Relaxed structures: Si0.71875Ge0.21875Sn0.0625/Si0.40625Ge0.59375 on Si(001)

Each layer is strained to the substrate's lattice, and an alloy is one quasirandom cell.

Bulk Si0.71875Ge0.21875Sn0.0625, strained in its (001) plane (7 Ge, 23 Si and 2 Sn atoms), relaxed in r2SCAN+rVV10:
32
Lattice="7.682 0 0 0 7.682 0 0 0 11.2489" pbc="T T T"
Si 0.039 3.844 0.673
Ge 7.672 7.678 0.677
Si 3.847 0.118 0.79
Si 3.795 3.729 0.785
Ge 5.784 3.714 2.048
Si 5.761 0.135 2.073
Ge 1.921 0.011 2.179
Si 1.896 3.826 2.154
Sn 5.754 5.785 3.542
Si 1.902 1.948 3.569
Si 5.781 1.902 3.557
Si 1.921 5.731 3.564
Si 3.847 1.921 4.921
Si 7.677 1.918 4.922
Si 0.106 5.763 5.028
Si 3.729 5.759 5.034
Si 0.017 0.039 6.324
Si 3.825 0.021 6.347
Si 3.855 3.819 6.327
Si 7.672 3.804 6.306
Si 5.78 0.013 7.697
Si 1.905 0.055 7.701
Ge 1.911 3.78 7.697
Si 5.777 3.825 7.69
Si 5.868 5.752 9.026
Si 1.923 1.894 9.113
Si 5.758 1.926 9.091
Ge 1.821 5.787 9.05
Ge 0.014 1.944 10.489
Ge 3.824 1.919 10.517
Si 7.656 5.739 10.524
Sn 3.873 5.767 10.568

A superlattice of the two layers (39 Ge, 54 Si and 3 Sn atoms), relaxed in r2SCAN:
96
Lattice="7.682 0 0 0 7.682 0 0 0 33.8025" pbc="T T T"
Ge 0.004 0.036 0.726
Si 3.838 0.004 0.718
Si 0.057 3.818 0.725
Si 3.79 3.847 0.704
Ge 5.757 3.735 2.024
Si 5.732 0.114 2.051
Ge 1.954 0 2.18
Si 1.932 3.842 2.153
Si 5.742 1.903 3.515
Sn 5.763 5.784 3.546
Si 1.943 1.95 3.551
Si 1.926 5.733 3.572
Si 3.853 1.922 4.931
Si 7.674 1.919 4.861
Si 0.111 5.763 5.028
Si 3.737 5.76 5.034
Si 3.829 0.02 6.345
Si 0.018 0.052 6.298
Si 3.86 3.822 6.325
Si 7.671 3.791 6.278
Si 5.787 0.016 7.682
Si 1.901 0.059 7.685
Ge 1.907 3.775 7.68
Si 5.785 3.822 7.674
Ge 1.817 5.785 9.033
Si 5.874 5.752 9.006
Si 1.922 1.893 9.1
Si 5.761 1.927 9.075
Ge 0.013 1.942 10.475
Ge 3.826 1.922 10.498
Si 7.653 5.738 10.509
Sn 3.877 5.763 10.549
Si 0.035 3.843 11.905
Ge 7.665 7.675 11.911
Si 3.85 0.119 12.015
Si 3.799 3.725 12.022
Si 5.755 0.135 13.31
Ge 5.789 3.707 13.293
Ge 1.923 0.01 13.398
Si 1.891 3.823 13.379
Si 1.89 1.943 14.791
Si 5.787 1.895 14.808
Si 1.925 5.731 14.779
Sn 5.742 5.785 14.778
Si 3.83 1.92 16.138
Si 0.007 1.891 16.178
Si 0.112 5.786 16.233
Si 3.715 5.751 16.269
Si 0.047 0.009 17.581
Si 3.79 0.027 17.555
Ge 0.012 3.828 17.566
Si 3.82 3.805 17.554
Ge 5.753 0.012 18.936
Si 1.927 0.027 18.965
Ge 1.948 3.807 18.997
Ge 5.726 3.823 18.976
Ge 1.917 1.878 20.425
Si 5.757 1.908 20.375
Ge 1.954 5.796 20.376
Ge 5.727 5.768 20.418
Ge 3.879 1.905 21.816
Ge 7.637 1.908 21.823
Ge 0.015 5.77 21.824
Si 3.825 5.774 21.827
Ge 3.817 3.864 23.232
Ge 0.021 3.839 23.271
Ge 3.846 7.656 23.263
Ge 7.673 7.68 23.303
Si 1.935 0.025 24.672
Si 1.933 3.814 24.677
Ge 5.748 3.874 24.69
Si 5.744 7.651 24.683
Si 1.954 1.914 26.052
Ge 5.728 1.886 26.079
Ge 1.949 5.766 26.053
Si 5.731 5.797 26.082
Ge 0.035 1.887 27.467
Si 3.809 1.91 27.482
Si 3.864 5.776 27.478
Ge 7.655 5.799 27.463
Si 3.848 3.845 28.808
Si 3.823 0 28.854
Ge 7.674 3.849 28.875
Si 0.019 7.678 28.904
Ge 1.97 3.874 30.245
Si 1.935 7.66 30.234
Ge 5.749 0.031 30.282
Ge 5.711 3.815 30.283
Ge 1.938 1.896 31.609
Si 5.744 1.929 31.713
Ge 1.963 5.798 31.71
Ge 5.721 5.759 31.727
Ge 3.822 1.917 33.107
Ge 0.018 1.954 33.06
Ge 0.007 5.741 33.137
Si 3.836 5.774 33.173
